Relaxed surfaces of WNiZnO6 (P42nm)

Miller indices refer to the conventional cell with roughly a = 4.6 Å, c = 8.8 Å. A slab's termination, or an adsorbate's site, needn't be the most stable one. Unless it was free, the lattice is the bulk crystal's, which may come from another functional.

A (110) slab (6 Ni, 36 O, 6 W and 6 Zn atoms), relaxed in r2SCAN+U:
54
Lattice="6.4313 0 0 0 8.8126 0 0 0 23.9011" pbc="T T F"
O 6.426 3.056 7.385
O 6.427 5.911 7.548
O 6.418 8.666 7.488
Zn 6.414 1.435 8.6
O 2.03 1.461 8.584
O 4.37 1.456 8.563
O 1.979 4.344 8.558
O 4.435 4.341 8.569
W 6.41 4.362 8.589
O 1.918 7.496 8.577
O 4.486 7.488 8.573
Ni 3.201 2.963 8.716
Ni 6.419 7.358 8.71
Zn 3.203 5.855 8.8
W 3.199 0.019 8.925
O 6.414 5.892 9.942
O 6.416 8.731 10.034
O 6.43 3.05 10.051
O 3.212 3.074 10.594
O 3.217 8.803 10.71
O 3.204 5.953 10.789
O 1.189 1.521 11.956
O 5.248 1.524 11.958
Zn 3.217 1.589 11.956
Ni 0.003 2.977 11.959
O 1.309 4.312 11.958
O 5.116 4.31 11.961
W 3.214 4.382 11.96
Zn 0.001 5.866 11.957
Ni 3.214 7.359 11.958
O 1.374 7.496 11.954
O 5.049 7.499 11.962
W 6.426 8.805 11.952
O 3.202 5.954 13.128
O 3.215 8.806 13.204
O 3.211 3.072 13.325
O 0.003 3.047 13.866
O 6.426 8.732 13.879
O 6.422 5.894 13.972
W 3.204 0.025 14.988
Zn 3.212 5.861 15.117
Ni 3.208 2.968 15.2
Ni 6.422 7.366 15.202
Zn 6.42 1.444 15.289
O 2.038 1.467 15.329
O 4.442 4.345 15.346
W 6.418 4.374 15.328
O 1.927 7.503 15.343
O 4.495 7.494 15.336
O 4.377 1.463 15.352
O 1.985 4.351 15.356
O 6.428 5.918 16.371
O 6.42 8.684 16.416
O 0.002 3.058 16.52

A (110) slab with H added as an adsorbate (1 H, 6 Ni, 36 O, 6 W and 6 Zn atoms, net moment 3 μB), relaxed in r2SCAN+U with the first 18 atoms held:
55
Lattice="6.4313 0 0 0 8.8126 0 0 0 23.9011" pbc="T T F"
O 0.013 2.996 6.088
O 6.406 8.575 6.2
O 6.409 5.85 6.318
O 4.386 1.426 7.228
O 4.45 4.38 7.247
O 1.992 7.523 7.216
O 2.003 1.445 7.308
W 6.41 4.276 7.288
O 1.942 4.387 7.319
O 4.443 7.508 7.285
Zn 6.409 1.402 7.386
Ni 3.2 2.96 7.404
Zn 3.198 5.876 7.544
Ni 6.403 7.304 7.51
W 3.195 0.029 7.693
O 0.016 5.931 8.723
O 6.402 3.071 8.805
O 6.428 8.737 8.833
O 3.241 3.128 9.358
O 3.21 8.802 9.48
O 3.203 5.982 9.553
O 1.188 1.548 10.719
O 5.243 1.546 10.735
Zn 3.204 1.602 10.734
Ni 0.002 3.019 10.676
O 1.285 4.367 10.683
W 3.222 4.358 10.713
O 5.154 4.384 10.707
Ni 3.213 7.363 10.738
O 5.056 7.5 10.74
W 6.418 0.02 10.753
Zn 0.026 5.914 10.813
O 1.371 7.503 10.756
O 3.206 5.966 11.901
O 3.221 0.007 11.992
O 3.217 3.166 12.099
O 0.025 3.088 12.58
O 6.418 8.726 12.69
O 0 5.945 12.844
W 3.213 0.069 13.784
Zn 3.229 5.889 13.907
Ni 3.207 3.019 14.047
W 0.001 4.271 13.99
Ni 6.422 7.341 14.04
O 1.972 1.36 14.198
Zn 6.423 1.369 14.243
O 1.903 4.506 14.211
O 4.546 4.482 14.166
O 4.44 7.47 14.197
O 4.437 1.352 14.26
O 2.014 7.475 14.271
O 0.011 3.078 15.312
O 6.378 5.942 15.317
O 0.017 8.55 15.388
H 0.748 6.044 15.845

A (110) slab with H added as an adsorbate (1 H, 6 Ni, 36 O, 6 W and 6 Zn atoms, net moment 3 μB), relaxed in r2SCAN+U with the first 18 atoms held:
55
Lattice="6.4313 0 0 0 8.8126 0 0 0 23.9011" pbc="T T F"
O 0.013 2.996 6.088
O 6.406 8.575 6.2
O 6.409 5.85 6.318
O 4.386 1.426 7.228
O 4.45 4.38 7.247
O 1.992 7.523 7.216
O 2.003 1.445 7.308
W 6.41 4.276 7.288
O 1.942 4.387 7.319
O 4.443 7.508 7.285
Zn 6.409 1.402 7.386
Ni 3.2 2.96 7.404
Zn 3.198 5.876 7.544
Ni 6.403 7.304 7.51
W 3.195 0.029 7.693
O 0.016 5.931 8.723
O 6.402 3.071 8.805
O 6.428 8.737 8.833
O 3.242 3.129 9.361
O 3.216 8.799 9.482
O 3.22 5.974 9.552
O 1.2 1.553 10.691
Zn 3.221 1.593 10.748
O 5.246 1.554 10.73
Ni 0.009 3.018 10.67
W 3.222 4.349 10.716
O 1.288 4.373 10.686
O 5.159 4.38 10.724
Ni 3.217 7.358 10.734
O 1.371 7.491 10.745
W 0.001 0.03 10.759
Zn 0.015 5.916 10.831
O 5.067 7.504 10.764
O 3.206 5.968 11.899
O 3.198 8.791 11.997
O 3.21 3.151 12.101
O 0.052 3.08 12.585
O 0.036 8.769 12.672
O 0.011 5.926 12.895
W 3.22 0.026 13.789
Zn 3.265 5.89 13.871
W 0.021 4.254 13.996
Ni 3.233 2.981 14.082
O 4.518 4.396 14.118
Ni 0.025 7.351 14.073
Zn 0.012 1.383 14.187
O 2.045 1.477 14.201
O 4.411 1.458 14.219
O 1.974 4.427 14.186
O 4.476 7.559 14.201
O 2.015 7.554 14.318
O 0.029 3.066 15.316
O 6.393 5.88 15.335
O 0.024 8.592 15.37
H 0.675 5.956 15.978

A (110) slab with H added as an adsorbate (1 H, 6 Ni, 36 O, 6 W and 6 Zn atoms, net moment 1 μB), relaxed in r2SCAN+U with the first 18 atoms held:
55
Lattice="6.4313 0 0 0 8.8126 0 0 0 23.9011" pbc="T T F"
O 0.013 2.996 6.088
O 6.406 8.575 6.2
O 6.409 5.85 6.318
O 4.386 1.426 7.228
O 4.45 4.38 7.247
O 1.992 7.523 7.216
O 2.003 1.445 7.308
W 6.41 4.276 7.288
O 1.942 4.387 7.319
O 4.443 7.508 7.285
Zn 6.409 1.402 7.386
Ni 3.2 2.96 7.404
Zn 3.198 5.876 7.544
Ni 6.403 7.304 7.51
W 3.195 0.029 7.693
O 0.016 5.931 8.723
O 6.402 3.071 8.805
O 6.428 8.737 8.833
O 3.216 3.124 9.356
O 3.19 5.969 9.545
O 3.199 8.8 9.482
W 6.416 0.021 10.732
Zn 3.202 1.601 10.723
Ni 6.417 3.022 10.725
W 3.203 4.343 10.722
O 1.276 4.361 10.714
O 5.134 4.373 10.709
Ni 3.208 7.353 10.722
O 5.05 7.5 10.728
O 1.177 1.545 10.754
O 5.234 1.545 10.75
Zn 6.429 5.901 10.811
O 1.364 7.508 10.765
O 3.205 5.96 11.887
O 3.231 8.804 11.98
O 3.212 3.137 12.096
O 6.407 3.118 12.631
O 6.398 8.735 12.694
O 6.381 5.924 12.802
W 3.172 0 13.755
Zn 3.216 5.826 13.859
Ni 6.406 7.336 14.004
O 2.004 1.418 14.113
Zn 6.386 1.427 14.089
Ni 3.192 2.945 14.061
W 6.414 4.336 14.137
O 1.913 7.459 14.087
O 4.358 1.403 14.215
O 4.439 4.348 14.213
O 1.95 4.364 14.178
O 4.483 7.485 14.164
O 6.407 5.91 15.172
O 6.419 3.021 15.33
O 0.071 8.645 15.334
H 5.785 8.482 15.956

A (110) slab (6 Ni, 36 O, 6 W and 6 Zn atoms, net moment 2 μB), relaxed in r2SCAN+U with the first 18 atoms held:
54
Lattice="6.4313 0 0 0 8.8126 0 0 0 23.9011" pbc="T T F"
O 0.013 2.996 6.088
O 6.406 8.575 6.2
O 6.409 5.85 6.318
O 4.386 1.426 7.228
O 4.45 4.38 7.247
O 1.992 7.523 7.216
O 2.003 1.445 7.308
W 6.41 4.276 7.288
O 1.942 4.387 7.319
O 4.443 7.508 7.285
Zn 6.409 1.402 7.386
Ni 3.2 2.96 7.404
Zn 3.198 5.876 7.544
Ni 6.403 7.304 7.51
W 3.195 0.029 7.693
O 0.016 5.931 8.723
O 6.402 3.071 8.805
O 6.428 8.737 8.833
O 3.224 3.127 9.359
O 3.205 8.801 9.483
O 3.198 5.972 9.55
W 6.422 0.021 10.725
O 1.184 1.544 10.749
Zn 3.21 1.601 10.726
Ni 6.425 3.021 10.729
W 3.21 4.345 10.726
O 1.284 4.361 10.711
O 5.14 4.372 10.719
Ni 3.212 7.355 10.728
O 5.054 7.503 10.737
O 5.24 1.545 10.758
Zn 0.004 5.9 10.81
O 1.369 7.508 10.756
O 3.206 5.965 11.896
O 3.222 8.806 11.994
O 3.213 3.137 12.1
O 0 3.109 12.631
O 6.417 8.733 12.685
O 6.416 5.925 12.799
W 3.212 0.017 13.77
Zn 3.215 5.846 13.874
Zn 6.427 1.452 14.037
Ni 6.422 7.344 13.998
Ni 3.214 2.962 14.067
W 6.428 4.351 14.142
O 1.92 7.505 14.149
O 2.034 1.429 14.161
O 4.392 1.424 14.177
O 1.97 4.373 14.192
O 4.458 4.369 14.198
O 4.502 7.492 14.159
O 0 5.916 15.172
O 0.001 3.022 15.316
O 6.424 8.624 15.297
